Relaxed structures from a DFT study of As substituting for Si at the Σ7 (321)[-111] symmetric tilt grain boundary in diamond-cubic Si

They can include metastable forms and reference structures, such as a clean host or a free molecule. Learned potentials proposed many of the starting structures, and made any amorphous part.

A periodic cell (AsSi251, charge +1), relaxed in r2SCAN:
252
Lattice="12.5729 -5.8805 0 3.1432 11.7609 0 0 0 30.6674" pbc="T T T"
Si 6.676 -1.77 0.156
Si 3.533 4.11 0.157
Si 12.963 4.11 0.156
Si 5.877 0.255 0.953
Si 2.733 6.135 0.952
Si 12.163 6.135 0.952
Si 3.556 0.431 1.091
Si 12.986 0.431 1.09
Si 9.842 6.311 1.09
Si 13.009 -3.331 1.231
Si 9.865 2.549 1.23
Si 6.723 8.43 1.23
Si 2.772 2.527 1.685
Si 12.201 2.527 1.684
Si 9.058 8.407 1.684
Si 9.789 -1.372 2.037
Si 6.646 4.508 2.037
Si 3.503 10.389 2.036
Si 12.12 -1.378 2.206
Si 8.978 4.501 2.206
Si 5.834 10.382 2.205
Si 12.251 -5.075 2.728
Si 9.108 0.806 2.73
Si 5.965 6.686 2.729
Si 6.783 0.824 2.988
Si 3.64 6.705 2.987
Si 13.069 6.705 2.988
Si 9.041 -2.962 3.613
Si 5.899 2.918 3.615
Si 2.754 8.798 3.612
Si 6.694 -2.93 3.807
Si 3.552 2.951 3.809
Si 12.981 2.95 3.807
Si 3.553 -0.884 4.365
Si 12.982 -0.883 4.366
Si 5.923 -0.823 4.438
Si 9.838 4.996 4.367
Si 2.779 5.059 4.439
Si 12.208 5.057 4.438
Si 0.431 1.226 4.99
Si 9.859 1.224 4.993
Si 6.717 7.104 4.992
Si 12.198 1.207 5.149
Si 9.056 7.088 5.15
Si 2.77 1.206 5.15
Si 12.214 -2.572 5.798
Si 9.854 -2.528 5.781
Si 9.074 3.308 5.801
Si 6.713 3.352 5.783
Si 3.57 9.232 5.779
Si 5.93 9.188 5.798
Si 9.065 -0.436 6.509
Si 5.923 5.445 6.509
Si 15.347 5.443 6.5
Si 6.707 -0.411 6.597
Si 3.565 5.468 6.598
Si 12.99 5.47 6.597
Si 9.058 -4.181 7.267
Si 3.563 1.647 7.32
Si 12.988 1.643 7.323
Si 5.918 1.698 7.269
Si 9.846 7.525 7.322
Si 2.77 7.58 7.263
Si 5.926 -2.114 8.019
Si 12.999 -2.145 7.982
Si 9.853 3.731 7.989
Si 2.779 3.766 8.019
Si 12.21 3.765 8.017
Si 6.715 9.612 7.982
Si 2.787 -0.063 8.746
Si 12.208 -0.062 8.749
Si 0.429 -0.022 8.707
Si 9.847 -0.042 8.722
Si 6.708 5.835 8.722
Si 9.069 5.819 8.749
Si 9.84 -3.753 9.437
Si 12.198 -3.82 9.423
Si 6.699 2.122 9.44
Si 9.059 2.051 9.429
Si 5.927 7.933 9.423
Si 3.571 7.983 9.436
Si 6.7 -1.679 10.2
Si 9.05 -1.682 10.249
Si 3.563 4.199 10.196
Si 12.966 4.2 10.209
Si 2.742 10.064 10.17
Si 5.912 4.195 10.25
Si 3.577 0.374 10.922
Si 13.006 0.351 10.927
Si 5.941 0.46 10.905
Si 9.86 6.236 10.928
Si 2.79 6.334 10.898
Si 12.218 6.348 10.897
Si 12.988 -3.412 11.586
Si 12.198 2.45 11.582
Si 2.783 2.472 11.59
Si 9.828 2.454 11.603
Si 6.696 8.322 11.6
Si 9.07 8.344 11.584
Si 12.153 -1.343 12.35
Si 9.019 4.537 12.349
Si 5.936 10.42 12.363
Si 9.828 -1.271 12.48
Si 6.694 4.605 12.48
As 3.544 10.494 12.467
Si 6.726 0.923 13.086
Si 3.604 6.792 13.066
Si 12.99 6.799 13.081
Si 12.205 -4.963 13.184
Si 9.088 0.854 13.177
Si 5.958 6.731 13.18
Si 6.845 -3.006 13.685
Si 3.714 2.889 13.686
Si 13.116 2.878 13.68
Si 9.131 -2.898 14.064
Si 5.996 2.978 14.063
Si 2.819 8.809 14.085
Si 5.898 -0.948 14.179
Si 2.763 4.942 14.188
Si 12.187 4.934 14.192
Si 3.621 -1.668 14.495
Si 13.066 -1.659 14.459
Si 9.917 4.22 14.463
Si 13.027 -3.963 15.192
Si 9.872 1.916 15.17
Si 6.727 7.787 15.18
Si 2.764 1.777 15.492
Si 12.184 1.768 15.497
Si 9.039 7.65 15.495
Si 12.978 -0.261 16.296
Si 3.554 -0.244 16.306
Si 9.832 5.624 16.294
Si 5.875 -0.43 16.424
Si 2.727 5.452 16.43
Si 12.155 5.454 16.432
Si 8.99 -2.546 16.575
Si 5.851 3.334 16.573
Si 2.703 9.224 16.597
Si 6.654 -2.527 17.026
Si 3.515 3.358 17.029
Si 12.936 3.357 17.027
Si 12.207 -4.505 17.39
Si 9.07 1.375 17.378
Si 5.924 7.252 17.385
Si 6.737 1.379 17.544
Si 9.875 -4.499 17.551
Si 3.593 7.259 17.55
Si 9.747 -0.803 18.075
Si 6.605 5.074 18.077
Si 3.467 10.966 18.087
Si 2.648 -0.82 18.338
Si 12.072 -0.821 18.333
Si 8.931 5.059 18.332
Si 12.96 -2.913 18.962
Si 9.815 2.965 18.958
Si 6.673 8.845 18.96
Si 2.733 2.934 19.151
Si 12.162 2.933 19.153
Si 9.02 8.814 19.151
Si 5.877 0.886 19.709
Si 2.729 6.768 19.713
Si 12.16 6.768 19.713
Si 3.508 0.828 19.787
Si 12.933 0.826 19.784
Si 9.79 6.706 19.784
Si 8.996 -1.221 20.339
Si 5.853 4.658 20.34
Si 15.282 4.659 20.346
Si 6.657 -1.204 20.495
Si 3.514 4.677 20.495
Si 12.943 4.677 20.496
Si 9.785 -3.304 21.145
Si 12.145 -3.349 21.129
Si 9.003 2.531 21.127
Si 6.643 2.575 21.143
Si 5.859 8.412 21.128
Si 3.499 8.455 21.146
Si 0.363 0.441 21.857
Si 2.721 0.415 21.945
Si 9.791 0.439 21.854
Si 12.149 0.414 21.944
Si 6.649 6.319 21.854
Si 9.007 6.295 21.943
Si 12.94 -1.695 22.615
Si 9.797 4.186 22.614
Si 6.654 10.066 22.614
Si 5.866 -1.642 22.667
Si 2.722 4.239 22.667
Si 12.152 4.239 22.668
Si 9.001 -3.73 23.331
Si 5.859 2.15 23.329
Si 2.714 8.031 23.331
Si 3.505 2.118 23.365
Si 12.934 2.117 23.364
Si 9.79 7.998 23.363
Si 9.006 0.044 24.066
Si 6.645 0.064 24.093
Si 3.502 5.944 24.093
Si 5.863 5.924 24.067
Si 12.932 5.945 24.093
Si 15.293 5.924 24.068
Si 9.795 -2.05 24.769
Si 12.153 -2.122 24.784
Si 6.652 3.83 24.768
Si 9.01 3.759 24.783
Si 5.867 9.639 24.784
Si 3.509 9.71 24.77
Si 2.725 1.682 25.544
Si 12.154 1.682 25.543
Si 9.011 7.562 25.543
Si 12.949 -4.193 25.59
Si 9.805 1.687 25.589
Si 6.662 7.568 25.589
Si 3.488 -0.458 26.241
Si 12.918 -0.458 26.241
Si 9.774 5.422 26.241
Si 5.846 -0.356 26.269
Si 2.702 5.524 26.269
Si 12.132 5.525 26.269
Si 6.65 -2.458 26.921
Si 9.02 -2.456 26.941
Si 3.507 3.423 26.922
Si 5.876 3.425 26.941
Si 12.936 3.423 26.921
Si 2.733 9.305 26.942
Si 9.84 -4.536 27.682
Si 6.697 1.344 27.682
Si 3.554 7.225 27.682
Si 12.165 -4.609 27.819
Si 9.022 1.271 27.818
Si 5.879 7.152 27.818
Si 2.695 -0.921 28.42
Si 12.125 -0.921 28.42
Si 8.982 4.96 28.42
Si 9.767 -0.854 28.509
Si 6.624 5.027 28.508
Si 3.481 10.907 28.509
Si 2.576 3.004 29.019
Si 12.006 3.004 29.018
Si 8.863 8.884 29.018
Si 12.866 -2.973 29.391
Si 9.723 2.907 29.39
Si 6.58 8.787 29.39
Si 3.521 0.949 29.515
Si 12.951 0.949 29.515
Si 9.807 6.829 29.515
Si 5.791 1.66 29.793
Si 2.648 7.54 29.793
Si 12.078 7.54 29.793
Si 8.984 -1.917 30.5
Si 5.841 3.963 30.5
Si 2.698 9.844 30.499

A periodic cell (AsSi251, charge +1), relaxed in r2SCAN:
252
Lattice="12.5729 -5.8805 0 3.1432 11.7609 0 0 0 30.6674" pbc="T T T"
Si 6.676 -1.768 0.158
Si 3.533 4.113 0.158
Si 12.963 4.112 0.158
Si 5.878 0.257 0.954
Si 2.734 6.138 0.955
Si 12.164 6.137 0.954
Si 3.556 0.433 1.091
Si 12.986 0.433 1.092
Si 9.843 6.314 1.092
Si 13.009 -3.329 1.233
Si 9.866 2.552 1.234
Si 6.723 8.432 1.233
Si 2.772 2.529 1.686
Si 12.203 2.529 1.687
Si 9.059 8.41 1.686
Si 9.79 -1.37 2.039
Si 6.647 4.511 2.039
Si 3.504 10.391 2.039
Si 12.121 -1.377 2.208
Si 8.978 4.505 2.209
Si 5.835 10.385 2.209
Si 12.252 -5.073 2.732
Si 9.109 0.808 2.733
Si 5.966 6.69 2.733
Si 6.784 0.827 2.99
Si 3.641 6.707 2.99
Si 13.07 6.707 2.99
Si 9.042 -2.96 3.616
Si 5.899 2.92 3.615
Si 2.756 8.801 3.618
Si 6.695 -2.928 3.81
Si 3.552 2.952 3.81
Si 12.982 2.953 3.811
Si 3.554 -0.881 4.37
Si 12.983 -0.882 4.369
Si 5.924 -0.821 4.442
Si 9.84 4.999 4.37
Si 2.78 5.06 4.441
Si 12.21 5.06 4.441
Si 0.431 1.226 4.995
Si 9.861 1.226 4.996
Si 6.718 7.109 4.997
Si 2.77 1.21 5.153
Si 12.2 1.209 5.153
Si 9.057 7.09 5.153
Si 12.216 -2.571 5.801
Si 9.856 -2.526 5.785
Si 9.073 3.31 5.802
Si 6.713 3.355 5.784
Si 3.571 9.236 5.787
Si 5.931 9.192 5.805
Si 9.067 -0.434 6.512
Si 5.924 5.447 6.51
Si 15.352 5.448 6.511
Si 6.709 -0.409 6.601
Si 3.565 5.472 6.6
Si 12.994 5.472 6.601
Si 9.061 -4.179 7.272
Si 3.563 1.647 7.324
Si 12.991 1.648 7.325
Si 5.918 1.701 7.27
Si 9.849 7.528 7.325
Si 2.773 7.58 7.272
Si 5.927 -2.111 8.024
Si 12.999 -2.146 7.988
Si 9.855 3.735 7.988
Si 2.779 3.768 8.019
Si 12.209 3.769 8.021
Si 6.716 9.619 7.991
Si 0.421 -0.038 8.724
Si 9.85 -0.039 8.726
Si 6.71 5.843 8.721
Si 2.781 -0.055 8.754
Si 12.212 -0.06 8.75
Si 9.071 5.822 8.751
Si 9.845 -3.754 9.443
Si 12.203 -3.824 9.426
Si 6.705 2.125 9.439
Si 9.063 2.056 9.429
Si 5.923 7.937 9.428
Si 3.565 8.013 9.441
Si 6.704 -1.677 10.206
Si 3.566 4.203 10.198
Si 5.914 4.198 10.244
Si 12.986 4.205 10.2
Si 2.762 10.081 10.247
Si 9.056 -1.682 10.254
Si 3.584 0.359 10.932
Si 13.008 0.369 10.928
Si 5.941 0.466 10.9
Si 9.866 6.241 10.929
Si 2.793 6.341 10.889
Si 12.225 6.345 10.902
Si 12.975 -3.426 11.603
Si 2.772 2.466 11.574
Si 9.833 2.459 11.603
Si 12.203 2.469 11.582
Si 6.697 8.345 11.598
Si 9.069 8.343 11.587
Si 12.16 -1.338 12.335
Si 9.023 4.542 12.349
Si 5.875 10.422 12.349
Si 9.829 -1.266 12.489
Si 6.696 4.612 12.473
Si 3.549 10.491 12.474
Si 3.627 6.866 13.042
Si 6.724 0.927 13.081
Si 13.011 6.806 13.082
Si 12.226 -5.026 13.172
Si 9.086 0.865 13.178
Si 5.977 6.739 13.182
Si 6.851 -2.998 13.685
Si 3.718 2.832 13.68
Si 13.13 2.882 13.68
Si 9.134 -2.904 14.063
Si 6 2.991 14.065
Si 2.836 8.873 14.069
Si 5.907 -0.942 14.183
As 2.76 4.95 14.157
Si 12.192 4.939 14.185
Si 3.637 -1.654 14.458
Si 13.002 -1.66 14.48
Si 9.921 4.228 14.463
Si 13.004 -3.973 15.172
Si 9.862 1.925 15.173
Si 6.737 7.807 15.175
Si 2.742 1.772 15.504
Si 12.172 1.789 15.492
Si 9.045 7.658 15.494
Si 3.55 -0.258 16.291
Si 12.952 -0.24 16.302
Si 9.835 5.63 16.293
Si 5.873 -0.422 16.424
Si 12.156 5.457 16.427
Si 2.698 5.426 16.461
Si 8.988 -2.543 16.573
Si 5.86 3.34 16.576
Si 2.696 9.223 16.572
Si 6.651 -2.52 17.026
Si 3.526 3.34 17.036
Si 12.934 3.362 17.029
Si 12.204 -4.504 17.386
Si 9.068 1.38 17.38
Si 5.927 7.255 17.374
Si 9.872 -4.496 17.55
Si 3.593 7.264 17.524
Si 6.736 1.381 17.55
Si 9.739 -0.801 18.075
Si 6.607 5.082 18.079
Si 3.46 10.96 18.076
Si 2.641 -0.817 18.328
Si 12.064 -0.824 18.341
Si 8.933 5.063 18.33
Si 12.954 -2.916 18.962
Si 9.812 2.968 18.96
Si 6.668 8.848 18.954
Si 9.015 8.816 19.148
Si 2.727 2.936 19.158
Si 12.158 2.936 19.152
Si 5.873 0.89 19.711
Si 2.725 6.76 19.696
Si 12.158 6.77 19.712
Si 3.503 0.827 19.783
Si 12.929 0.829 19.784
Si 9.788 6.71 19.784
Si 8.992 -1.219 20.34
Si 5.853 4.661 20.34
Si 15.278 4.661 20.338
Si 6.652 -1.203 20.494
Si 3.514 4.678 20.496
Si 12.94 4.679 20.496
Si 9.78 -3.303 21.145
Si 12.14 -3.348 21.131
Si 9 2.534 21.128
Si 6.64 2.578 21.146
Si 5.856 8.414 21.123
Si 3.496 8.455 21.131
Si 0.359 0.44 21.854
Si 2.717 0.418 21.942
Si 9.787 0.441 21.854
Si 12.146 0.415 21.944
Si 6.647 6.323 21.854
Si 9.005 6.298 21.943
Si 12.937 -1.694 22.615
Si 9.794 4.188 22.615
Si 6.651 10.069 22.612
Si 5.863 -1.639 22.666
Si 2.72 4.241 22.668
Si 12.15 4.241 22.668
Si 8.998 -3.727 23.331
Si 5.856 2.153 23.331
Si 2.712 8.03 23.321
Si 3.502 2.12 23.364
Si 12.931 2.119 23.363
Si 9.788 8.001 23.364
Si 9.004 0.046 24.067
Si 6.642 0.066 24.093
Si 3.5 5.947 24.092
Si 5.861 5.927 24.066
Si 12.929 5.947 24.093
Si 15.29 5.926 24.067
Si 12.151 -2.12 24.785
Si 9.792 -2.048 24.77
Si 6.65 3.833 24.77
Si 9.008 3.762 24.785
Si 5.864 9.642 24.782
Si 3.506 9.71 24.764
Si 2.723 1.685 25.544
Si 12.153 1.684 25.543
Si 9.009 7.565 25.544
Si 12.946 -4.192 25.59
Si 9.803 1.69 25.59
Si 6.66 7.571 25.589
Si 3.486 -0.456 26.241
Si 12.916 -0.456 26.242
Si 9.772 5.425 26.242
Si 5.844 -0.353 26.27
Si 2.701 5.527 26.269
Si 12.131 5.527 26.27
Si 6.648 -2.455 26.922
Si 9.018 -2.453 26.943
Si 3.505 3.426 26.922
Si 5.875 3.428 26.942
Si 12.934 3.425 26.922
Si 2.732 9.306 26.938
Si 9.839 -4.534 27.683
Si 6.696 1.347 27.683
Si 3.553 7.227 27.683
Si 12.164 -4.607 27.819
Si 9.021 1.274 27.82
Si 5.878 7.155 27.819
Si 2.694 -0.918 28.42
Si 12.124 -0.919 28.421
Si 8.981 4.962 28.421
Si 9.766 -0.851 28.51
Si 6.623 5.029 28.51
Si 3.479 10.908 28.507
Si 2.575 3.007 29.02
Si 12.005 3.006 29.02
Si 8.862 8.887 29.02
Si 12.866 -2.971 29.392
Si 9.722 2.91 29.393
Si 6.579 8.79 29.392
Si 3.52 0.951 29.516
Si 12.95 0.95 29.516
Si 9.807 6.832 29.516
Si 5.791 1.662 29.794
Si 2.647 7.542 29.794
Si 12.077 7.543 29.794
Si 8.984 -1.914 30.502
Si 5.841 3.967 30.502
Si 2.698 9.846 30.501

A periodic cell (AsSi251, charge +1), relaxed in r2SCAN:
252
Lattice="12.5729 -5.8805 0 3.1432 11.7609 0 0 0 30.6674" pbc="T T T"
Si 6.675 -1.77 0.159
Si 3.533 4.111 0.16
Si 12.962 4.11 0.159
Si 5.877 0.255 0.957
Si 2.733 6.135 0.957
Si 12.163 6.135 0.956
Si 3.555 0.431 1.093
Si 12.985 0.431 1.093
Si 9.842 6.311 1.093
Si 13.009 -3.332 1.236
Si 9.866 2.55 1.236
Si 6.722 8.43 1.236
Si 2.772 2.527 1.688
Si 12.202 2.527 1.688
Si 9.058 8.408 1.688
Si 9.789 -1.372 2.041
Si 6.646 4.509 2.042
Si 3.502 10.388 2.044
Si 12.12 -1.379 2.21
Si 8.977 4.502 2.21
Si 5.834 10.383 2.211
Si 12.251 -5.075 2.735
Si 9.107 0.806 2.734
Si 5.964 6.687 2.736
Si 6.782 0.825 2.992
Si 3.639 6.705 2.993
Si 13.069 6.705 2.992
Si 9.04 -2.963 3.618
Si 5.897 2.918 3.618
Si 2.754 8.798 3.622
Si 6.694 -2.93 3.812
Si 3.551 2.95 3.812
Si 12.98 2.95 3.812
Si 3.552 -0.884 4.372
Si 12.982 -0.884 4.371
Si 5.922 -0.823 4.443
Si 9.838 4.997 4.371
Si 2.778 5.058 4.444
Si 12.208 5.058 4.443
Si 0.43 1.224 4.998
Si 9.859 1.224 4.997
Si 6.716 7.106 4.999
Si 2.769 1.207 5.155
Si 12.198 1.207 5.154
Si 9.055 7.088 5.155
Si 12.214 -2.573 5.803
Si 9.853 -2.528 5.786
Si 9.071 3.308 5.803
Si 6.711 3.353 5.787
Si 3.567 9.231 5.792
Si 5.927 9.19 5.807
Si 9.064 -0.436 6.512
Si 5.921 5.445 6.513
Si 15.351 5.445 6.514
Si 6.705 -0.411 6.602
Si 3.563 5.469 6.603
Si 12.992 5.469 6.602
Si 9.058 -4.182 7.272
Si 3.56 1.645 7.327
Si 12.989 1.645 7.326
Si 5.916 1.699 7.273
Si 9.846 7.526 7.327
Si 2.772 7.576 7.28
Si 5.921 -2.114 8.024
Si 12.997 -2.148 7.988
Si 9.854 3.733 7.989
Si 2.778 3.766 8.023
Si 12.208 3.766 8.022
Si 6.71 9.616 7.993
Si 12.208 -0.062 8.749
Si 0.419 -0.041 8.727
Si 9.847 -0.041 8.725
Si 6.707 5.841 8.726
Si 2.78 -0.056 8.757
Si 9.068 5.819 8.753
Si 9.842 -3.756 9.442
Si 12.201 -3.827 9.426
Si 6.703 2.125 9.442
Si 9.061 2.054 9.428
Si 5.918 7.935 9.432
Si 3.561 8.004 9.451
Si 6.696 -1.679 10.204
Si 9.046 -1.685 10.247
Si 3.56 4.201 10.202
Si 5.91 4.197 10.249
Si 12.986 4.202 10.201
Si 2.763 10.077 10.251
Si 3.581 0.363 10.935
Si 13.007 0.361 10.926
Si 5.939 0.464 10.902
Si 9.865 6.238 10.93
Si 2.793 6.336 10.909
Si 12.223 6.342 10.9
Si 12.973 -3.424 11.601
Si 2.771 2.468 11.584
Si 9.834 2.456 11.602
Si 12.204 2.462 11.579
Si 6.692 8.341 11.604
Si 9.062 8.34 11.585
Si 12.142 -1.34 12.329
Si 9.021 4.537 12.347
Si 5.875 10.423 12.347
Si 9.819 -1.272 12.479
Si 6.695 4.614 12.477
Si 3.55 10.493 12.478
Si 6.729 0.923 13.082
Si 3.592 6.812 13.091
Si 13.012 6.804 13.079
Si 12.226 -5.027 13.168
Si 9.089 0.857 13.173
Si 5.952 6.737 13.176
Si 6.847 -3.002 13.682
Si 3.711 2.877 13.689
Si 13.138 2.885 13.672
Si 9.13 -2.907 14.057
Si 5.996 2.981 14.053
Si 2.721 4.926 14.139
Si 2.845 8.863 14.055
Si 5.908 -0.945 14.182
Si 12.192 4.937 14.182
Si 13.036 -1.677 14.441
Si 3.636 -1.649 14.457
Si 9.925 4.219 14.459
Si 12.998 -3.975 15.169
Si 9.872 1.912 15.169
Si 6.73 7.806 15.165
Si 2.736 1.766 15.479
Si 12.188 1.794 15.488
Si 9.039 7.654 15.492
Si 3.552 -0.253 16.294
Si 12.925 -0.268 16.265
Si 9.833 5.625 16.287
Si 5.874 -0.427 16.423
As 2.731 5.44 16.441
Si 12.155 5.455 16.424
Si 8.99 -2.547 16.565
Si 5.874 3.338 16.561
Si 2.695 9.222 16.559
Si 6.653 -2.525 17.023
Si 3.545 3.288 17.04
Si 12.937 3.363 17.033
Si 12.202 -4.514 17.378
Si 9.073 1.377 17.377
Si 5.935 7.251 17.369
Si 9.871 -4.499 17.549
Si 6.739 1.376 17.549
Si 3.603 7.303 17.588
Si 9.749 -0.804 18.064
Si 6.607 5.076 18.081
Si 3.461 10.952 18.081
Si 2.643 -0.818 18.328
Si 12.081 -0.826 18.336
Si 8.935 5.061 18.327
Si 12.953 -2.926 18.957
Si 9.812 2.965 18.959
Si 6.666 8.847 18.958
Si 9.017 8.812 19.145
Si 2.724 2.941 19.163
Si 12.159 2.938 19.154
Si 5.878 0.888 19.711
Si 2.725 6.766 19.733
Si 12.157 6.768 19.711
Si 3.508 0.827 19.781
Si 12.929 0.831 19.786
Si 9.787 6.706 19.785
Si 9 -1.222 20.334
Si 5.858 4.659 20.343
Si 15.279 4.662 20.343
Si 6.657 -1.206 20.49
Si 3.52 4.677 20.505
Si 12.94 4.678 20.499
Si 9.782 -3.306 21.145
Si 12.143 -3.349 21.131
Si 9.002 2.532 21.129
Si 6.642 2.574 21.148
Si 5.861 8.414 21.129
Si 3.501 8.464 21.152
Si 0.361 0.44 21.857
Si 2.72 0.419 21.942
Si 9.788 0.438 21.854
Si 12.147 0.412 21.946
Si 6.649 6.321 21.858
Si 9.007 6.296 21.944
Si 12.938 -1.696 22.617
Si 9.795 4.186 22.617
Si 6.657 10.07 22.612
Si 5.87 -1.64 22.665
Si 2.72 4.238 22.674
Si 12.15 4.24 22.671
Si 9.001 -3.729 23.332
Si 5.858 2.151 23.334
Si 2.712 8.031 23.335
Si 3.504 2.117 23.368
Si 12.931 2.118 23.365
Si 9.79 7.999 23.365
Si 9.006 0.044 24.068
Si 6.645 0.064 24.095
Si 3.502 5.945 24.097
Si 5.862 5.925 24.07
Si 12.931 5.945 24.096
Si 15.292 5.925 24.069
Si 9.793 -2.05 24.772
Si 12.152 -2.122 24.787
Si 6.651 3.831 24.773
Si 9.009 3.759 24.787
Si 5.867 9.642 24.783
Si 3.509 9.712 24.771
Si 2.724 1.682 25.547
Si 12.153 1.682 25.546
Si 9.011 7.564 25.545
Si 12.948 -4.193 25.593
Si 9.804 1.687 25.592
Si 6.662 7.57 25.591
Si 3.488 -0.458 26.244
Si 12.917 -0.458 26.244
Si 9.774 5.423 26.244
Si 5.846 -0.356 26.272
Si 2.701 5.525 26.273
Si 12.132 5.525 26.272
Si 6.649 -2.458 26.924
Si 9.019 -2.455 26.945
Si 3.506 3.423 26.925
Si 5.876 3.425 26.945
Si 12.936 3.423 26.923
Si 2.733 9.306 26.944
Si 9.84 -4.536 27.686
Si 6.696 1.345 27.685
Si 3.554 7.226 27.686
Si 12.164 -4.609 27.822
Si 9.021 1.272 27.821
Si 5.879 7.153 27.821
Si 2.695 -0.921 28.423
Si 12.124 -0.921 28.423
Si 8.982 4.96 28.423
Si 9.766 -0.854 28.512
Si 6.624 5.027 28.512
Si 3.48 10.907 28.513
Si 2.575 3.004 29.022
Si 12.006 3.004 29.021
Si 8.862 8.885 29.022
Si 12.866 -2.973 29.395
Si 9.723 2.907 29.394
Si 6.579 8.788 29.395
Si 3.521 0.949 29.518
Si 12.951 0.948 29.517
Si 9.807 6.829 29.518
Si 5.791 1.66 29.796
Si 2.648 7.54 29.796
Si 12.077 7.54 29.796
Si 8.984 -1.917 30.504
Si 5.841 3.965 30.504
Si 2.698 9.844 30.505
